Relaxed structures: NaPSe3

Films of NaPSe3 with (010) faces were cut to different thicknesses. Each has the bulk's composition, and bare surfaces. Indices refer to the conventional cell of the ordered crystal (C2/m). The in-plane lattice was held at the bulk's, and all atoms relaxed.

The (010) surface of NaPSe3 (C2/m), 11.5 Å film, relaxed in HSE06 (VASP):
30
Lattice="9.7729 0.1735 0 -0.3661 6.887 0 0 0 24.2289" pbc="T T F"
Se 4.886 0.087 6.409
Na 4.703 3.53 6.548
Se 1.784 1.057 7.946
Se 7.622 6.003 7.946
P 6.415 0.514 8.079
Se 6.907 2.624 8.094
Se 2.499 4.436 8.094
P 2.992 6.547 8.079
Se 4.886 0.087 9.746
Na 4.703 3.53 10.047
Na 0 0 10.113
Se -0.183 3.443 10.44
Se 7.615 1.038 12.114
Se 2.888 2.486 12.114
P 8.104 3.143 12.114
P 1.303 3.917 12.114
Se 6.518 4.574 12.114
Se 1.792 6.022 12.114
Se -0.183 3.443 13.789
Na 0 0 14.116
Na 4.703 3.53 14.182
Se 4.886 0.087 14.483
Se 6.907 2.624 16.135
Se 2.499 4.436 16.135
P 6.415 0.514 16.15
P 2.992 6.547 16.15
Se 1.784 1.057 16.283
Se 7.622 6.003 16.283
Na 4.703 3.53 17.681
Se 4.886 0.087 17.82

The (010) surface of NaPSe3 (C2/m), 11.5 Å film, relaxed in PBEsol (VASP):
30
Lattice="9.6942 0 0 -0.481 6.7035 0 0 0 24.2289" pbc="T T F"
Se 4.847 0 6.66
Na 4.607 3.352 6.743
Se 1.725 0.998 8.138
Se 7.488 5.706 8.138
P 6.39 0.423 8.345
Se 6.875 2.576 8.326
Se 2.339 4.128 8.326
P 2.823 6.28 8.345
Se 4.847 0 10.058
Na 4.607 3.352 10.121
Na 0 0 10.274
Se -0.241 3.352 10.4
Se 7.42 0.797 12.114
Se 2.826 2.273 12.114
P 7.949 2.942 12.114
P 1.264 3.761 12.114
Se 6.387 4.43 12.114
Se 1.793 5.906 12.114
Se -0.241 3.352 13.829
Na 0 0 13.955
Na 4.607 3.352 14.108
Se 4.847 0 14.171
P 6.39 0.423 15.884
Se 6.875 2.576 15.903
Se 2.339 4.128 15.903
P 2.823 6.28 15.884
Se 1.725 0.998 16.09
Se 7.488 5.706 16.09
Na 4.607 3.352 17.486
Se 4.847 0 17.568

The (010) surface of NaPSe3 (C2/m), 11.5 Å film, relaxed in r2SCAN (VASP):
30
Lattice="9.8216 0.1554 0 -0.3799 6.8428 0 0 0 24.2289" pbc="T T F"
Se 4.911 0.078 6.484
Na 4.721 3.499 6.581
Se 1.787 1.032 8.028
Se 7.655 5.966 8.028
P 6.453 0.515 8.169
Se 6.931 2.634 8.175
Se 2.51 4.364 8.175
P 2.989 6.483 8.169
Se 4.911 0.078 9.856
Na 4.721 3.499 10.086
Na 0 0 10.159
Se -0.19 3.421 10.424
Se 7.637 0.999 12.114
Se 2.896 2.453 12.114
P 8.13 3.11 12.114
P 1.312 3.889 12.114
Se 6.546 4.546 12.114
Se 1.805 6 12.114
Se -0.19 3.421 13.805
Na 0 0 14.07
Na 4.721 3.499 14.143
Se 4.911 0.078 14.373
P 6.453 0.515 16.06
Se 6.931 2.634 16.054
Se 2.51 4.364 16.054
P 2.989 6.483 16.06
Se 1.787 1.032 16.201
Se 7.655 5.966 16.201
Na 4.721 3.499 17.648
Se 4.911 0.078 17.745

The (010) surface of NaPSe3 (C2/m), 15.3 Å film, relaxed in HSE06 (VASP):
40
Lattice="9.7729 0.1735 0 -0.3661 6.887 0 0 0 28.0662" pbc="T T F"
Se 4.886 0.087 6.27
Na 4.703 3.53 6.399
Se 1.786 1.057 7.807
Se 7.62 6.003 7.807
P 6.414 0.515 7.94
P 2.993 6.545 7.94
Se 6.904 2.625 7.958
Se 2.503 4.435 7.958
Se 4.886 0.087 9.608
Na 4.703 3.53 9.927
Na 0 0 9.963
Se -0.183 3.443 10.32
Se 7.61 1.04 11.976
Se 2.9 2.497 12.015
P 8.099 3.143 11.992
P 1.308 3.917 11.992
Se 6.506 4.563 12.015
Se 1.797 6.021 11.976
Se -0.183 3.443 13.666
Na 0 0 13.901
Na 4.703 3.53 14.165
Se 4.886 0.087 14.4
P 6.377 0.56 16.074
Se 1.803 1.033 16.051
Se 6.866 2.664 16.091
Se 2.541 4.396 16.091
Se 7.604 6.027 16.051
P 3.03 6.5 16.074
Se 4.886 0.087 17.747
Na 0 0 18.139
Na 4.703 3.53 18.103
Se -0.183 3.443 18.458
Se 7.573 1.078 20.109
P 8.063 3.189 20.126
P 1.344 3.872 20.126
Se 1.834 5.982 20.109
Se 2.917 2.473 20.259
Se 6.49 4.587 20.259
Na 0 0 21.667
Se -0.183 3.443 21.796

The (010) surface of NaPSe3 (C2/m), 15.3 Å film, relaxed in PBEsol (VASP):
40
Lattice="9.6942 0 0 -0.481 6.7035 0 0 0 28.0662" pbc="T T F"
Se 4.847 0 6.64
Na 4.607 3.352 6.724
Se 1.727 0.999 8.11
Se 7.486 5.705 8.11
P 6.389 0.424 8.325
Se 6.874 2.577 8.309
Se 2.339 4.127 8.309
P 2.824 6.28 8.325
Se 4.847 0 10.037
Na 4.607 3.352 10.118
Na 0 0 10.235
Se -0.241 3.352 10.391
Se 7.414 0.793 12.084
Se 2.84 2.293 12.138
P 7.944 2.934 12.102
P 1.269 3.769 12.102
Se 6.373 4.411 12.138
Se 1.799 5.911 12.084
Se -0.241 3.352 13.818
Na 0 0 13.86
Se 4.847 0 14.249
Na 4.607 3.352 14.207
Se 1.766 1.059 15.928
Se 7.447 5.644 15.928
P 6.357 0.418 15.964
Se 6.887 2.559 15.983
Se 2.326 4.144 15.983
P 2.856 6.286 15.964
Se 4.847 0 17.676
Na 4.607 3.352 17.831
Na 0 0 17.949
Se -0.241 3.352 18.029
P 7.912 2.928 19.742
P 1.301 3.776 19.742
Se 7.427 0.775 19.758
Se 1.786 5.928 19.758
Se 2.879 2.353 19.956
Se 6.334 4.351 19.956
Na 0 0 21.343
Se -0.241 3.352 21.426

The (010) surface of NaPSe3 (C2/m), 15.3 Å film, relaxed in r2SCAN (VASP):
40
Lattice="9.8216 0.1554 0 -0.3799 6.8428 0 0 0 28.0662" pbc="T T F"
Se 4.911 0.078 6.436
Na 4.721 3.499 6.545
Se 1.788 1.035 7.978
Se 7.654 5.963 7.978
P 6.453 0.513 8.121
Se 6.935 2.631 8.126
Se 2.506 4.367 8.126
P 2.989 6.485 8.121
Se 4.911 0.078 9.807
Na 4.721 3.499 10.024
Na 0 0 10.1
Se -0.19 3.421 10.366
Se 7.625 1.002 12.038
Se 1.817 5.996 12.038
Se 2.908 2.461 12.072
P 8.124 3.112 12.053
P 1.317 3.887 12.053
Se 6.534 4.537 12.072
Se -0.19 3.421 13.745
Na 0 0 13.902
Na 4.721 3.499 14.164
Se 4.911 0.078 14.321
P 6.418 0.543 16.013
Se 1.813 1.038 15.994
Se 6.918 2.652 16.028
Se 2.524 4.346 16.028
Se 7.629 5.96 15.994
P 3.024 6.455 16.013
Se 4.911 0.078 17.7
Na 0 0 18.043
Na 4.721 3.499 17.967
Se -0.19 3.421 18.259
Se 7.607 1.023 19.94
P 8.089 3.141 19.946
P 1.352 3.857 19.946
Se 1.835 5.975 19.94
Se 2.933 2.464 20.088
Se 6.509 4.535 20.088
Na 0 0 21.522
Se -0.19 3.421 21.63
